Relaxed structures: LaZrN2

In LaZrN2, every N atom was replaced by C, O or As. Each began in the structure of LaZrN2, and the atoms and the lattice relaxed within its symmetry.

LaZrC2 (R-3m), relaxed in PBEsol (VASP):
{"group": "R-3m", "cell": {"a": 3.477, "c": 18.075}, "sites": [["C", "6c", 0, 0, 0.2357], ["La", "3a", 0, 0, 0], ["Zr", "3b", 0, 0, 0.5]]}

LaZrO2 (R-3m), unstable to distortion according to a learned potential, relaxed in PBEsol (VASP):
{"group": "R-3m", "cell": {"a": 3.359, "c": 16.895}, "sites": [["La", "3a", 0, 0, 0], ["O", "6c", 0, 0, 0.2344], ["Zr", "3b", 0, 0, 0.5]]}

LaZrAs2 (R-3m), relaxed in PBEsol (VASP):
{"group": "R-3m", "cell": {"a": 4.016, "c": 20.176}, "sites": [["As", "6c", 0, 0, 0.2403], ["La", "3a", 0, 0, 0], ["Zr", "3b", 0, 0, 0.5]]}

LaZrC2 (R-3m), held on the lattice of LaZrN2, relaxed in r2SCAN (VASP):
{"group": "R-3m", "cell": {"a": 3.387, "c": 17.652}, "sites": [["C", "6c", 0, 0, 0.236], ["La", "3a", 0, 0, 0], ["Zr", "3b", 0, 0, 0.5]]}

LaZrC2 (R-3m), held on the lattice of LaZrN2, relaxed in PBEsol (VASP):
{"group": "R-3m", "cell": {"a": 3.358, "c": 17.512}, "sites": [["C", "6c", 0, 0, 0.236], ["La", "3a", 0, 0, 0], ["Zr", "3b", 0, 0, 0.5]]}
